Relaxed surfaces of Sr2Ga3Sn (P3m1)

Miller indices refer to the conventional cell with roughly a = 4.4 Å, c = 9.8 Å. A slab's termination, or an adsorbate's site, needn't be the most stable one. Unless it was free, the lattice is the bulk crystal's, which may come from another functional.

A (10-12) slab (15 Ga, 5 Sn and 10 Sr atoms), relaxed in r2SCAN with the first 9 atoms held:
30
Lattice="4.4201 0 0 0 12.3174 0 0 0 28.8209" pbc="T T F"
Ga 0 5.984 11.977
Sn 2.21 0.012 12.125
Ga 2.21 10.205 13.697
Ga 0 4.433 14.004
Sr 2.21 7.003 14.414
Sr 0 1.032 14.563
Ga 2.21 3.604 14.975
Sn 0 9.95 15.123
Ga 0 7.826 16.696
Ga 2.21 3.551 8.08
Ga 0 9.414 8.296
Sr 2.21 11.837 8.38
Sr 0 5.931 8.506
Sn 0 2.228 8.774
Ga 2.21 8.456 9.041
Ga 0 0.288 10.672
Ga 2.21 6.801 11.007
Sr 2.21 3.38 11.491
Sr 0 9.383 11.521
Ga 2.21 2.046 16.98
Sr 0 4.636 17.48
Sr 2.21 10.928 17.486
Ga 0 1.233 17.977
Sn 2.21 7.517 18.118
Ga 2.21 5.597 19.976
Ga 0 11.927 19.969
Sr 2.21 2.167 20.483
Sr 0 8.463 20.585
Ga 2.21 10.956 20.714
Sn 0 4.778 21.154

A (01-12) slab (15 Ga, 5 Sn and 10 Sr atoms), relaxed in r2SCAN with the first 6 atoms held:
30
Lattice="4.4201 0 0 0 12.3174 0 0 0 28.4225" pbc="T T F"
Ga 2.21 5.598 13.697
Ga 0 11.37 14.004
Sr 0 2.99 14.138
Sr 2.21 8.961 14.287
Sn 2.21 0.384 14.577
Ga 0 6.356 14.725
Ga 0 6.362 7.844
Ga 2.21 0.583 8.003
Sr 2.21 4.049 8.192
Sr 0 10.408 8.18
Sn 2.21 7.745 8.504
Ga 0 1.528 8.733
Ga 0 3.241 10.691
Ga 2.21 9.067 10.854
Sr 2.21 0.613 11.221
Sr 0 6.616 11.259
Sn 0 10.299 11.598
Ga 2.21 4.002 11.714
Ga 0 7.951 16.697
Ga 2.21 1.445 16.979
Sr 2.21 5.347 17.202
Sr 0 11.321 17.218
Sn 0 2.704 17.653
Ga 2.21 8.729 17.725
Ga 2.21 10.35 19.733
Ga 0 4.264 19.814
Sr 0 7.791 20.206
Sr 2.21 1.52 20.281
Ga 0 11.318 20.445
Sn 2.21 5.201 20.878

A (0001) slab (6 Ga, 2 Sn and 4 Sr atoms), relaxed in r2SCAN with the first 6 atoms held:
12
Lattice="4.4201 0 0 -2.2101 3.828 0 0 0 32.3837" pbc="T T F"
Sr 0 0 12.286
Ga 0 2.552 14.348
Sn 2.21 1.276 15.035
Sr 0 0 17.349
Ga 2.21 1.276 19.621
Ga 0 2.552 19.666
Sr 0 0 7.887
Ga 2.21 1.276 9.869
Ga 0 2.552 10.134
Sr 0 0 21.984
Ga 0 2.552 24.223
Sn 2.21 1.276 24.735

A (10-13) slab (15 Ga, 5 Sn and 10 Sr atoms), relaxed in r2SCAN with the first 11 atoms held:
30
Lattice="4.4201 0 0 2.2101 14.9995 0 0 0 27.5821" pbc="T T F"
Sn 2.21 10.45 12.495
Sr 2.21 13.893 12.625
Ga 4.42 2.338 12.757
Ga 2.21 1.332 13.544
Ga 2.21 8.055 13.611
Sr 2.21 4.774 13.673
Sn 4.42 7.519 14.957
Sr 4.42 10.962 15.088
Ga 4.42 14.406 15.22
Ga 2.21 13.4 16.006
Ga 4.42 5.124 16.073
Sr 4.42 5.288 7.964
Ga 4.42 8.6 8.253
Ga 2.21 7.411 8.749
Sr 2.21 10.849 8.708
Ga 2.21 14.702 9.134
Sn 4.42 13.339 9.757
Sr 2.21 1.831 10.172
Ga 2.21 5.268 10.316
Ga 4.42 4.221 11.061
Ga 4.42 10.97 11.081
Sr 4.42 7.707 11.36
Sr 4.42 1.855 16.178
Sn 2.21 4.513 17.422
Sr 2.21 7.95 17.58
Ga 2.21 11.377 17.635
Ga 4.42 10.28 18.21
Sr 4.42 13.712 18.68
Ga 2.21 2.222 18.771
Sn 4.42 1.064 19.604
